Relaxed structures: VAu8

Films of VAu8 with (001) faces were cut to different thicknesses. Each has the bulk's composition, and bare surfaces. The in-plane lattice was held at the bulk's, and all atoms relaxed.

The (001) surface of VAu8 (I4/mmm), 4.0 Å film, spin-polarized, not the ground state, relaxed in r2SCAN:
18
Lattice="8.8322 0 0 0 8.8322 0 0 0 14.9947" pbc="T T F"
Au 1.448 1.448 6.5
Au 7.384 1.448 6.5
Au 4.416 1.51 6.502
Au 1.51 4.416 6.502
Au 7.322 4.416 6.502
Au 4.416 7.322 6.502
Au 1.448 7.384 6.5
Au 7.384 7.384 6.5
V 4.416 4.416 6.593
V 0 0 8.402
Au 2.906 0 8.493
Au 5.926 0 8.493
Au 0 2.906 8.493
Au 2.968 2.968 8.495
Au 5.864 2.968 8.495
Au 0 5.926 8.493
Au 2.968 5.864 8.495
Au 5.864 5.864 8.495

The (001) surface of VAu8 (I4/mmm), 4.0 Å film, spin-polarized, not the ground state, relaxed in PBEsol:
18
Lattice="8.7019 0 0 0 8.7019 0 0 0 14.9947" pbc="T T F"
Au 1.461 1.461 6.423
Au 7.241 1.461 6.423
Au 1.461 7.241 6.423
Au 7.241 7.241 6.423
Au 4.351 1.526 6.554
Au 1.526 4.351 6.554
Au 7.176 4.351 6.554
Au 4.351 7.176 6.554
V 4.351 4.351 6.815
V 0 0 8.18
Au 2.825 0 8.441
Au 5.877 0 8.441
Au 0 2.825 8.441
Au 0 5.877 8.441
Au 2.89 2.89 8.572
Au 5.812 2.89 8.572
Au 2.89 5.812 8.572
Au 5.812 5.812 8.572

The (001) surface of VAu8 (I4/mmm), 6.0 Å film, spin-polarized, not the ground state, relaxed in r2SCAN:
27
Lattice="8.8322 0 0 0 8.8322 0 0 0 16.9894" pbc="T T F"
Au 1.435 1.435 6.504
Au 7.397 1.435 6.504
Au 4.416 1.47 6.525
Au 1.47 4.416 6.525
Au 7.362 4.416 6.525
Au 1.435 7.397 6.504
Au 4.416 7.362 6.525
Au 7.397 7.397 6.504
V 4.416 4.416 6.643
V 0 0 8.495
Au 2.896 0 8.495
Au 5.937 0 8.495
Au 0 2.896 8.495
Au 2.964 2.964 8.495
Au 5.869 2.964 8.495
Au 0 5.937 8.495
Au 2.964 5.869 8.495
Au 5.869 5.869 8.495
V 4.416 4.416 10.346
Au 1.435 1.435 10.485
Au 7.397 1.435 10.485
Au 4.416 1.47 10.465
Au 1.47 4.416 10.465
Au 7.362 4.416 10.465
Au 1.435 7.397 10.485
Au 4.416 7.362 10.465
Au 7.397 7.397 10.485

The (001) surface of VAu8 (I4/mmm), 6.0 Å film, spin-polarized, not the ground state, relaxed in PBEsol:
27
Lattice="8.7019 0 0 0 8.7019 0 0 0 16.9894" pbc="T T F"
Au 1.417 1.417 6.516
Au 7.285 1.417 6.516
Au 4.351 1.457 6.513
Au 1.457 4.351 6.513
Au 7.244 4.351 6.513
Au 4.351 7.244 6.513
Au 1.417 7.285 6.516
Au 7.285 7.285 6.516
V 4.351 4.351 6.66
V 0 0 8.495
Au 2.87 0 8.495
Au 5.832 0 8.495
Au 0 2.87 8.495
Au 2.916 2.916 8.495
Au 5.786 2.916 8.495
Au 0 5.832 8.495
Au 2.916 5.786 8.495
Au 5.786 5.786 8.495
V 4.351 4.351 10.329
Au 1.417 1.417 10.473
Au 7.285 1.417 10.473
Au 4.351 1.457 10.476
Au 1.457 4.351 10.476
Au 7.244 4.351 10.476
Au 4.351 7.244 10.476
Au 1.417 7.285 10.473
Au 7.285 7.285 10.473

The (001) surface of VAu8 (I4/mmm), 8.0 Å film, spin-polarized, not the ground state, relaxed in r2SCAN:
36
Lattice="8.8322 0 0 0 8.8322 0 0 0 18.9841" pbc="T T F"
Au 1.463 1.463 6.504
Au 4.416 1.533 6.495
Au 7.369 1.463 6.504
Au 1.533 4.416 6.495
V 4.416 4.416 6.467
Au 7.299 4.416 6.495
Au 4.416 7.299 6.495
Au 1.463 7.369 6.504
Au 7.369 7.369 6.504
V 0 0 8.39
Au 2.923 0 8.484
Au 5.909 0 8.484
Au 0 2.923 8.484
Au 2.992 2.992 8.512
Au 5.841 2.992 8.512
Au 2.992 5.841 8.512
Au 5.841 5.841 8.512
Au 0 5.909 8.484
Au 1.424 1.424 10.472
Au 7.408 1.424 10.472
Au 4.416 1.493 10.5
Au 1.493 4.416 10.5
Au 7.339 4.416 10.5
Au 4.416 7.339 10.5
Au 1.424 7.408 10.472
Au 7.408 7.408 10.472
V 4.416 4.416 10.594
V 0 0 12.517
Au 2.883 0 12.489
Au 5.949 0 12.489
Au 0 2.883 12.489
Au 2.953 2.953 12.48
Au 5.879 2.953 12.48
Au 0 5.949 12.489
Au 2.953 5.879 12.48
Au 5.879 5.879 12.48

The (001) surface of VAu8 (I4/mmm), 8.0 Å film, spin-polarized, not the ground state, relaxed in PBEsol:
36
Lattice="8.7019 0 0 0 8.7019 0 0 0 18.9841" pbc="T T F"
Au 1.433 1.433 6.519
Au 7.269 1.433 6.519
Au 4.351 1.489 6.508
Au 1.489 4.351 6.508
Au 7.213 4.351 6.508
Au 4.351 7.213 6.508
Au 1.433 7.269 6.519
Au 7.269 7.269 6.519
V 4.351 4.351 6.576
V 0 0 8.425
Au 2.88 0 8.491
Au 5.822 0 8.491
Au 0 2.88 8.491
Au 2.937 2.937 8.506
Au 5.765 2.937 8.506
Au 0 5.822 8.491
Au 2.937 5.765 8.506
Au 5.765 5.765 8.506
Au 1.414 1.414 10.478
Au 7.288 1.414 10.478
Au 4.351 1.471 10.493
Au 1.471 4.351 10.493
Au 7.231 4.351 10.493
Au 4.351 7.231 10.493
Au 1.414 7.288 10.478
Au 7.288 7.288 10.478
V 4.351 4.351 10.559
V 0 0 12.408
Au 2.862 0 12.476
Au 5.84 0 12.476
Au 0 2.862 12.476
Au 2.918 2.918 12.465
Au 5.784 2.918 12.465
Au 0 5.84 12.476
Au 2.918 5.784 12.465
Au 5.784 5.784 12.465
